Relaxed structures from a DFT study of the reaction Cl* + H* → HCl(g) (recombinative desorption) at the two atoms of one dimer (Ge-Cl and Ge-H) on otherwise H-covered Si(001)-2×1, with its top three layers of Ge

They can include metastable forms and reference structures, such as a clean host or a free molecule. Learned potentials proposed many of the starting structures, and made any amorphous part.

A slab (ClGe48H47Si64), relaxed in r2SCAN+rVV10 with the first 64 atoms held:
160
Lattice="15.3748 0 0 0 15.3748 0 0 0 25" pbc="T T F"
H 1.922 0.789 6
H 5.766 0.789 6
H 9.609 0.789 6
H 13.453 0.789 6
H 1.922 3.055 6
H 5.766 3.055 6
H 9.609 3.055 6
H 13.453 3.055 6
H 1.922 4.633 6
H 5.766 4.633 6
H 9.609 4.633 6
H 13.453 4.633 6
H 1.922 6.899 6
H 5.766 6.899 6
H 9.609 6.899 6
H 13.453 6.899 6
H 1.922 8.476 6
H 5.766 8.476 6
H 9.609 8.476 6
H 13.453 8.476 6
H 1.922 10.742 6
H 5.766 10.742 6
H 9.609 10.742 6
H 13.453 10.742 6
H 1.922 12.32 6
H 5.766 12.32 6
H 9.609 12.32 6
H 13.453 12.32 6
H 1.922 14.586 6
H 5.766 14.586 6
H 9.609 14.586 6
H 13.453 14.586 6
Si 1.922 1.922 6.968
Si 5.766 1.922 6.968
Si 9.609 1.922 6.968
Si 13.453 1.922 6.968
Si 1.922 5.766 6.968
Si 5.766 5.766 6.968
Si 9.609 5.766 6.968
Si 13.453 5.766 6.968
Si 1.922 9.609 6.968
Si 5.766 9.609 6.968
Si 9.609 9.609 6.968
Si 13.453 9.609 6.968
Si 1.922 13.453 6.968
Si 5.766 13.453 6.968
Si 9.609 13.453 6.968
Si 13.453 13.453 6.968
Si 0 1.922 8.327
Si 3.844 1.922 8.327
Si 7.687 1.922 8.327
Si 11.531 1.922 8.327
Si 0 5.766 8.327
Si 3.844 5.766 8.327
Si 7.687 5.766 8.327
Si 11.531 5.766 8.327
Si 0 9.609 8.327
Si 3.844 9.609 8.327
Si 7.687 9.609 8.327
Si 11.531 9.609 8.327
Si 0 13.453 8.327
Si 3.844 13.453 8.327
Si 7.687 13.453 8.327
Si 11.531 13.453 8.327
Si 3.868 0 9.686
Si 7.663 0 9.686
Si 11.555 0 9.686
Si 15.351 0 9.685
Si 3.866 3.843 9.683
Si 7.663 3.844 9.685
Si 11.556 3.843 9.684
Si 15.351 3.843 9.685
Si 3.867 7.687 9.685
Si 7.663 7.687 9.685
Si 11.556 7.687 9.686
Si 15.351 7.687 9.685
Si 3.866 11.532 9.683
Si 7.663 11.531 9.685
Si 11.556 11.531 9.684
Si 15.351 11.531 9.685
Si 1.922 0 10.972
Si 9.609 0 10.973
Si 1.922 3.844 10.973
Si 9.611 3.842 10.971
Si 1.922 7.687 10.973
Si 9.608 7.687 10.972
Si 1.922 11.531 10.973
Si 9.611 11.532 10.971
Si 5.766 0 11.105
Si 13.453 0 11.104
Si 5.762 3.84 11.1
Si 13.454 3.842 11.103
Si 5.765 7.687 11.102
Si 13.454 7.687 11.105
Si 5.763 11.535 11.1
Si 13.454 11.532 11.103
Ge 1.922 1.922 12.331
Ge 9.609 1.922 12.333
Ge 1.923 5.766 12.332
Ge 9.613 5.765 12.332
Ge 1.923 9.609 12.332
Ge 9.613 9.609 12.332
Ge 1.922 13.453 12.332
Ge 9.609 13.452 12.333
Ge 5.765 1.922 12.544
Ge 13.454 1.922 12.544
Ge 5.754 5.762 12.535
Ge 13.458 5.763 12.542
Ge 5.754 9.612 12.535
Ge 13.458 9.612 12.542
Ge 5.765 13.453 12.544
Ge 13.454 13.453 12.544
Ge 0.088 1.922 13.903
Ge 3.756 1.922 13.903
Ge 7.775 1.923 13.904
Ge 11.444 1.922 13.903
Ge 7.763 5.736 13.89
Ge 0.09 5.766 13.904
Ge 3.754 5.767 13.907
Ge 11.451 5.759 13.904
Ge 0.09 9.608 13.904
Ge 3.754 9.608 13.907
Ge 7.762 9.639 13.89
Ge 11.451 9.616 13.904
Ge 0.088 13.452 13.904
Ge 3.756 13.452 13.904
Ge 7.775 13.452 13.904
Ge 11.444 13.453 13.904
Ge 8.396 7.687 15.146
Ge 0.684 0 15.221
Ge 3.161 0 15.221
Ge 8.37 0 15.22
Ge 10.847 0 15.221
Ge 0.685 3.843 15.221
Ge 3.161 3.843 15.223
Ge 8.372 3.838 15.233
Ge 10.848 3.842 15.226
Ge 0.688 7.687 15.221
Ge 3.165 7.688 15.228
Ge 10.878 7.688 15.22
Ge 0.685 11.531 15.221
Ge 3.162 11.531 15.223
Ge 8.372 11.537 15.233
Ge 10.847 11.533 15.226
H 0.092 0 16.637
H 3.752 0.001 16.637
H 7.779 -0.001 16.637
H 11.439 0 16.638
H 0.092 3.843 16.637
H 3.753 3.843 16.639
H 7.773 3.844 16.644
H 11.442 3.844 16.641
H 0.091 7.687 16.636
H 3.756 7.688 16.643
H 0.093 11.53 16.638
H 3.754 11.531 16.639
H 7.772 11.531 16.644
H 11.441 11.531 16.641
H 11.414 7.688 16.657
Cl 7.532 7.686 17.16

A slab (Ge48H46Si64), relaxed in r2SCAN+rVV10 with the first 64 atoms held:
158
Lattice="15.3748 0 0 0 15.3748 0 0 0 25" pbc="T T F"
H 1.922 0.789 6
H 5.766 0.789 6
H 9.609 0.789 6
H 13.453 0.789 6
H 1.922 3.055 6
H 5.766 3.055 6
H 9.609 3.055 6
H 13.453 3.055 6
H 1.922 4.633 6
H 5.766 4.633 6
H 9.609 4.633 6
H 13.453 4.633 6
H 1.922 6.899 6
H 5.766 6.899 6
H 9.609 6.899 6
H 13.453 6.899 6
H 1.922 8.476 6
H 5.766 8.476 6
H 9.609 8.476 6
H 13.453 8.476 6
H 1.922 10.742 6
H 5.766 10.742 6
H 9.609 10.742 6
H 13.453 10.742 6
H 1.922 12.32 6
H 5.766 12.32 6
H 9.609 12.32 6
H 13.453 12.32 6
H 1.922 14.586 6
H 5.766 14.586 6
H 9.609 14.586 6
H 13.453 14.586 6
Si 1.922 1.922 6.968
Si 5.766 1.922 6.968
Si 9.609 1.922 6.968
Si 13.453 1.922 6.968
Si 1.922 5.766 6.968
Si 5.766 5.766 6.968
Si 9.609 5.766 6.968
Si 13.453 5.766 6.968
Si 1.922 9.609 6.968
Si 5.766 9.609 6.968
Si 9.609 9.609 6.968
Si 13.453 9.609 6.968
Si 1.922 13.453 6.968
Si 5.766 13.453 6.968
Si 9.609 13.453 6.968
Si 13.453 13.453 6.968
Si 0 1.922 8.327
Si 3.844 1.922 8.327
Si 7.687 1.922 8.327
Si 11.531 1.922 8.327
Si 0 5.766 8.327
Si 3.844 5.766 8.327
Si 7.687 5.766 8.327
Si 11.531 5.766 8.327
Si 0 9.609 8.327
Si 3.844 9.609 8.327
Si 7.687 9.609 8.327
Si 11.531 9.609 8.327
Si 0 13.453 8.327
Si 3.844 13.453 8.327
Si 7.687 13.453 8.327
Si 11.531 13.453 8.327
Si 3.87 0 9.686
Si 7.665 0 9.685
Si 11.558 0 9.684
Si 15.353 0 9.683
Si 3.865 3.843 9.684
Si 7.663 3.844 9.685
Si 11.556 3.845 9.686
Si 15.346 3.845 9.687
Si 3.864 7.687 9.683
Si 7.664 7.687 9.68
Si 11.56 7.687 9.688
Si 15.348 7.687 9.685
Si 3.865 11.531 9.684
Si 7.663 11.53 9.685
Si 11.556 11.53 9.686
Si 15.346 11.53 9.687
Si 1.923 0 10.971
Si 9.612 0 10.97
Si 1.92 3.843 10.971
Si 9.608 3.839 10.972
Si 1.92 7.687 10.971
Si 9.605 7.687 10.969
Si 1.92 11.531 10.971
Si 9.608 11.536 10.972
Si 5.769 0 11.106
Si 13.457 0 11.1
Si 5.765 3.839 11.101
Si 13.45 3.851 11.111
Si 5.767 7.687 11.094
Si 13.458 7.687 11.111
Si 5.765 11.536 11.101
Si 13.451 11.524 11.111
Ge 1.922 1.922 12.331
Ge 9.613 1.919 12.332
Ge 1.921 5.765 12.33
Ge 9.648 5.769 12.333
Ge 1.921 9.609 12.33
Ge 9.649 9.606 12.334
Ge 1.922 13.453 12.331
Ge 9.613 13.455 12.332
Ge 5.768 1.922 12.546
Ge 13.455 1.921 12.538
Ge 5.757 5.769 12.531
Ge 5.757 9.606 12.53
Ge 5.768 13.453 12.546
Ge 13.455 13.454 12.538
Ge 13.436 5.77 12.559
Ge 13.436 9.605 12.558
Ge 0.088 1.922 13.901
Ge 3.756 1.922 13.902
Ge 7.78 1.923 13.904
Ge 11.451 1.929 13.899
Ge 7.759 5.734 13.904
Ge 0.085 5.767 13.899
Ge 3.755 5.765 13.902
Ge 0.085 9.607 13.899
Ge 3.755 9.61 13.902
Ge 7.759 9.64 13.904
Ge 11.451 13.447 13.899
Ge 0.088 13.452 13.901
Ge 3.757 13.454 13.902
Ge 7.78 13.451 13.904
Ge 11.446 5.872 13.96
Ge 11.446 9.503 13.959
Ge 8.775 7.687 14.848
Ge 0.683 0 15.218
Ge 3.16 0 15.22
Ge 8.38 0 15.221
Ge 10.858 0 15.215
Ge 0.683 3.847 15.217
Ge 3.16 3.842 15.219
Ge 8.417 3.832 15.225
Ge 10.892 3.876 15.198
Ge 0.687 7.687 15.218
Ge 3.163 7.688 15.219
Ge 0.683 11.528 15.217
Ge 3.16 11.533 15.219
Ge 8.417 11.542 15.225
Ge 10.892 11.499 15.198
Ge 11.142 7.688 15.636
H 0.094 0 16.636
H 3.753 0.001 16.636
H 7.789 -0.001 16.638
H 11.445 0 16.634
H 0.095 3.844 16.636
H 3.754 3.845 16.635
H 11.446 3.837 16.631
H 7.8 3.856 16.631
H 0.101 7.687 16.637
H 3.761 7.688 16.633
H 0.096 11.53 16.636
H 3.755 11.53 16.635
H 7.8 11.518 16.631
H 11.446 11.538 16.631

A slab (Ge48H46Si64), relaxed in r2SCAN+rVV10 with the first 64 atoms held:
158
Lattice="15.3748 0 0 0 15.3748 0 0 0 25" pbc="T T F"
H 1.922 0.789 6
H 5.766 0.789 6
H 9.609 0.789 6
H 13.453 0.789 6
H 1.922 3.055 6
H 5.766 3.055 6
H 9.609 3.055 6
H 13.453 3.055 6
H 1.922 4.633 6
H 5.766 4.633 6
H 9.609 4.633 6
H 13.453 4.633 6
H 1.922 6.899 6
H 5.766 6.899 6
H 9.609 6.899 6
H 13.453 6.899 6
H 1.922 8.476 6
H 5.766 8.476 6
H 9.609 8.476 6
H 13.453 8.476 6
H 1.922 10.742 6
H 5.766 10.742 6
H 9.609 10.742 6
H 13.453 10.742 6
H 1.922 12.32 6
H 5.766 12.32 6
H 9.609 12.32 6
H 13.453 12.32 6
H 1.922 14.586 6
H 5.766 14.586 6
H 9.609 14.586 6
H 13.453 14.586 6
Si 1.922 1.922 6.968
Si 5.766 1.922 6.968
Si 9.609 1.922 6.968
Si 13.453 1.922 6.968
Si 1.922 5.766 6.968
Si 5.766 5.766 6.968
Si 9.609 5.766 6.968
Si 13.453 5.766 6.968
Si 1.922 9.609 6.968
Si 5.766 9.609 6.968
Si 9.609 9.609 6.968
Si 13.453 9.609 6.968
Si 1.922 13.453 6.968
Si 5.766 13.453 6.968
Si 9.609 13.453 6.968
Si 13.453 13.453 6.968
Si 0 1.922 8.327
Si 3.844 1.922 8.327
Si 7.687 1.922 8.327
Si 11.531 1.922 8.327
Si 0 5.766 8.327
Si 3.844 5.766 8.327
Si 7.687 5.766 8.327
Si 11.531 5.766 8.327
Si 0 9.609 8.327
Si 3.844 9.609 8.327
Si 7.687 9.609 8.327
Si 11.531 9.609 8.327
Si 0 13.453 8.327
Si 3.844 13.453 8.327
Si 7.687 13.453 8.327
Si 11.531 13.453 8.327
Si 3.865 0 9.683
Si 7.661 0 9.684
Si 11.553 0 9.685
Si 15.349 0 9.686
Si 3.872 3.845 9.687
Si 7.662 3.845 9.686
Si 11.556 3.844 9.685
Si 15.353 3.843 9.684
Si 3.87 7.687 9.685
Si 7.659 7.687 9.688
Si 11.555 7.687 9.68
Si 15.354 7.687 9.683
Si 3.872 11.53 9.687
Si 7.662 11.53 9.686
Si 11.556 11.53 9.685
Si 15.353 11.531 9.684
Si 1.92 0 10.971
Si 9.607 0 10.97
Si 1.924 3.843 10.971
Si 9.611 3.839 10.972
Si 1.923 7.687 10.971
Si 9.613 7.687 10.969
Si 1.924 11.531 10.971
Si 9.611 11.536 10.972
Si 5.761 0 11.1
Si 13.45 0 11.106
Si 13.454 3.839 11.101
Si 5.768 3.851 11.111
Si 5.76 7.687 11.111
Si 13.451 7.687 11.094
Si 5.768 11.524 11.111
Si 13.454 11.536 11.101
Ge 1.921 1.922 12.331
Ge 9.605 1.919 12.332
Ge 1.923 5.765 12.33
Ge 9.57 5.769 12.334
Ge 1.923 9.609 12.33
Ge 9.57 9.605 12.334
Ge 1.921 13.453 12.331
Ge 9.605 13.455 12.332
Ge 5.763 1.921 12.538
Ge 13.451 1.922 12.546
Ge 13.462 5.769 12.53
Ge 13.462 9.606 12.53
Ge 5.763 13.454 12.538
Ge 13.451 13.453 12.546
Ge 5.782 5.77 12.558
Ge 5.783 9.605 12.558
Ge 0.087 1.921 13.902
Ge 3.756 1.923 13.901
Ge 7.768 1.928 13.899
Ge 11.438 1.923 13.904
Ge 11.46 5.734 13.904
Ge 0.088 5.764 13.902
Ge 3.759 5.768 13.899
Ge 0.089 9.61 13.902
Ge 3.759 9.608 13.898
Ge 11.46 9.642 13.904
Ge 7.768 13.446 13.899
Ge 0.087 13.453 13.902
Ge 3.756 13.452 13.901
Ge 11.439 13.452 13.904
Ge 7.771 5.872 13.96
Ge 7.772 9.502 13.96
Ge 10.445 7.688 14.849
Ge 0.684 0 15.22
Ge 3.16 0 15.218
Ge 8.361 0 15.215
Ge 10.838 0 15.221
Ge 0.684 3.842 15.219
Ge 3.161 3.847 15.217
Ge 10.801 3.833 15.225
Ge 8.326 3.875 15.198
Ge 0.681 7.687 15.219
Ge 3.158 7.688 15.217
Ge 0.684 11.532 15.219
Ge 3.161 11.528 15.217
Ge 8.326 11.499 15.198
Ge 10.801 11.543 15.225
Ge 8.077 7.687 15.636
H 0.091 0 16.636
H 3.75 0.001 16.636
H 7.773 -0.001 16.634
H 11.43 0 16.638
H 0.089 3.844 16.635
H 3.748 3.845 16.636
H 7.772 3.836 16.631
H 11.418 3.856 16.631
H 0.083 7.687 16.633
H 3.743 7.688 16.637
H 0.09 11.529 16.635
H 3.748 11.531 16.636
H 7.772 11.538 16.631
H 11.418 11.52 16.631
